Relaxed surfaces of TaB (Cmcm)

Miller indices refer to the conventional cell with roughly a = 3.3 Å, b = 8.7 Å, c = 3.2 Å. A slab's termination, or an adsorbate's site, needn't be the most stable one. Unless it was free, the lattice is the bulk crystal's, which may come from another functional.

A (010) slab with Ta2 beyond the crystal's formula (10 B and 12 Ta atoms), relaxed in r2SCAN:
22
Lattice="3.2782 0 0 0 6.3087 0 0 0 26.8765" pbc="T T F"
B 0 2.366 7.68
Ta 1.639 0.871 8.168
Ta 1.639 3.863 8.169
Ta 0 2.365 10.046
Ta 0 5.52 9.97
B 1.639 0.784 10.724
B 1.639 3.946 10.726
B 1.639 2.365 11.802
B 1.639 5.522 11.772
Ta 0 0.782 12.54
Ta 0 3.95 12.539
Ta 1.639 2.372 14.337
Ta 1.639 5.513 14.338
B 0 0.789 15.075
B 0 3.942 15.104
B 0 2.37 16.152
B 0 5.517 16.151
Ta 1.639 0.789 16.831
Ta 1.639 3.943 16.907
Ta 0 2.283 18.708
Ta 0 5.601 18.707
B 1.639 0.788 19.196

A (010) slab (6 B and 6 Ta atoms), relaxed in r2SCAN:
12
Lattice="3.1544 0 0 0 3.2782 0 0 0 26.1063" pbc="T T F"
Ta 0.789 0 7.459
B 2.366 1.639 8.202
B 0.789 1.639 9.179
Ta 2.366 0 9.948
Ta 0.789 1.639 11.806
B 2.366 0 12.537
B 0.789 0 13.569
Ta 2.366 1.639 14.3
Ta 0.789 0 16.158
B 2.366 1.639 16.927
B 0.789 1.639 17.904
Ta 2.366 0 18.648

A (010) slab (6 B and 6 Ta atoms), relaxed in r2SCAN:
12
Lattice="3.1544 0 0 0 3.2782 0 0 0 26.8765" pbc="T T F"
B 0.789 0 7.684
Ta 2.366 1.639 8.114
Ta 0.789 0 10.031
B 2.366 1.639 10.698
B 0.789 1.639 11.805
Ta 2.366 0 12.537
Ta 0.789 1.639 14.34
B 2.366 0 15.072
B 0.789 0 16.179
Ta 2.366 1.639 16.846
Ta 0.789 0 18.763
B 2.366 1.639 19.192

A (010) slab with Ta2 beyond the crystal's formula (6 B and 8 Ta atoms), relaxed in r2SCAN:
14
Lattice="3.1544 0 0 0 3.2782 0 0 0 29.7334" pbc="T T F"
Ta 2.366 0 7.509
Ta 0.789 1.639 9.25
B 2.366 0 10.002
B 0.789 0 11.047
Ta 2.366 1.639 11.788
Ta 0.789 0 13.597
B 2.366 1.639 14.349
B 0.789 1.639 15.385
Ta 2.366 0 16.137
Ta 0.789 1.639 17.946
B 2.366 0 18.686
B 0.789 0 19.732
Ta 2.366 1.639 20.483
Ta 0.789 0 22.224
